Relaxed surfaces of As4Te4ICl3 (R3m)

Miller indices refer to the conventional cell with roughly a = 7.8 Å, c = 19.7 Å. A slab's termination, or an adsorbate's site, needn't be the most stable one. Unless it was free, the lattice is the bulk crystal's, which may come from another functional.

A (0001) slab (8 As, 6 Cl, 2 I and 8 Te atoms), relaxed in r2SCAN+rVV10 with the first 8 atoms held:
24
Lattice="7.8268 0 0 -3.9134 6.7782 0 0 0 24.3854" pbc="T T F"
Cl 0 2.24 10.457
Cl -1.973 5.658 10.457
Cl 1.973 5.658 10.457
I 3.913 2.259 10.742
Te 0 4.519 13.644
Te 1.944 1.123 13.754
Te 5.882 1.123 13.754
Te 3.913 4.533 13.754
Te 0 0 7.179
Te -1.95 3.393 7.297
Te 1.95 3.393 7.297
Te 0 6.77 7.297
As 1.932 1.115 8.853
As 5.895 1.115 8.853
As 0 4.519 8.905
As 3.913 4.547 8.853
As 0 2.297 15.339
As 3.913 2.259 15.292
As -1.924 5.629 15.339
As 1.924 5.629 15.339
Cl -1.908 3.417 16.873
Cl 1.908 3.417 16.873
Cl 0 6.722 16.873
I 0 0 17.29

A (11-20) slab (12 As, 9 Cl, 3 I and 12 Te atoms), relaxed in r2SCAN+rVV10 with the first 18 atoms held:
36
Lattice="7.9196 0 0 0.1845 11.133 0 0 0 26.0809" pbc="T T F"
Te 5.978 0.035 11.071
As 5.964 2.79 11.114
Te 2.111 5.602 11.096
Cl 6.043 5.562 11.1
As 2.097 8.356 11.053
Cl 2.175 11.129 11.067
As 0.001 0 13.04
Te 3.958 2.75 13.04
Cl 7.96 2.803 13.04
As 4.061 5.53 13.04
Te 0.189 8.368 13.04
I 4.337 8.516 13.04
Te 5.978 0.035 15.01
As 5.964 2.79 14.967
Te 2.111 5.602 14.985
Cl 6.043 5.562 14.98
As 2.097 8.356 15.028
Cl 2.175 11.129 15.014
Te 6.332 11.01 7.09
As 6.004 2.467 7.239
Cl 5.869 5.859 7.326
I 0.22 3.103 8.621
Te 4.16 2.798 9.134
Te 0.269 8.268 9.067
As 8.026 10.844 9.093
As 4.582 5.879 9.234
Cl 4.467 8.194 9.212
As 4.582 5.879 16.847
Te 4.16 2.798 16.947
Cl 4.467 8.194 16.869
Te 0.269 8.268 17.014
As 8.026 10.844 16.988
I 0.22 3.103 17.46
As 6.004 2.467 18.842
Cl 5.869 5.859 18.755
Te 6.332 11.01 18.991

A (10-17) slab (16 As, 12 Cl, 4 I and 16 Te atoms), relaxed in r2SCAN+rVV10 with the first 21 atoms held:
48
Lattice="7.8268 0 0 -3.9134 17.1009 0 0 0 27.2334" pbc="T T F"
As 0 9.127 11.66
As 3.913 9.089 11.66
Te 0 6.425 12.252
Cl -1.94 14.962 12.296
Cl 1.94 14.962 12.296
Te 3.913 6.396 12.36
As -1.926 12.272 12.969
As 1.926 12.272 12.969
I 3.913 1.113 13.325
Te -1.969 9.579 13.549
Te 1.969 9.579 13.549
Cl 0 1.023 13.596
As 0 15.358 14.238
As 3.913 15.396 14.238
Te 3.913 12.694 14.83
Cl 1.94 4.13 14.874
Cl 5.887 4.13 14.874
Te 0 12.665 14.938
As 1.926 1.44 15.547
As 5.9 1.44 15.547
I 0 7.382 15.903
Cl 1.672 2.081 7.103
Cl 6.16 2.079 7.109
I 0 5.33 7.861
Cl 3.912 4.643 8.329
As 0.004 2.75 8.441
As 3.915 2.762 9.498
Cl -1.92 8.687 9.817
Cl 1.931 8.687 9.82
As 1.969 5.891 10.506
As 5.858 5.896 10.502
I 3.914 11.95 10.747
Te 1.875 3.311 11.096
Te 5.96 3.315 11.087
Cl 0.001 11.766 11.103
Cl 3.913 7.084 16.121
Te -1.964 15.846 16.121
Te 1.965 15.847 16.122
As 3.915 4.715 16.719
As 0.002 4.635 16.756
Te 3.914 1.855 17.399
Te 0 1.869 17.483
As 1.974 7.681 18.544
As 5.854 7.682 18.544
Te 1.963 5.007 18.662
Te 5.865 5.008 18.661
Te 0 8.052 20.276
Te 3.914 7.996 20.356

A (10-14) slab (12 As, 9 Cl, 3 I and 12 Te atoms), relaxed in r2SCAN+rVV10 with the first 21 atoms held:
36
Lattice="7.8268 0 0 0 11.1346 0 0 0 28.1958" pbc="T T F"
Cl 1.973 0.16 11.099
Cl 5.853 0.16 11.099
As 1.987 8.521 11.131
As 5.84 8.521 11.131
I 3.913 3.085 12.854
Te 0 8.501 13.039
As 0 0.132 13.089
As 3.913 0.095 13.08
Cl 0 2.934 13.096
Te 3.913 8.448 13.137
Te 1.969 0.134 15.031
Te 5.858 0.134 15.031
As 1.926 2.888 15.091
As 5.9 2.888 15.091
Cl 1.94 5.662 15.059
Cl 5.887 5.662 15.059
I 0 8.586 16.813
Te 3.913 2.868 16.999
As 0 5.596 17.04
As 3.913 5.633 17.048
Te 0 2.815 17.097
Cl 1.668 5.794 6.89
Cl 6.159 5.794 6.89
As 0 6.062 8.378
I 0 8.715 8.528
Cl 3.913 7.928 8.739
As 3.913 5.779 9.321
Te 1.886 5.848 11.016
Te 5.941 5.848 11.016
Cl 3.913 8.203 17.051
Te 1.955 5.548 18.984
Te 5.872 5.548 18.984
As 1.973 8.196 19.417
As 5.854 8.196 19.417
Te 0 8.143 21.203
Te 3.913 8.108 21.252
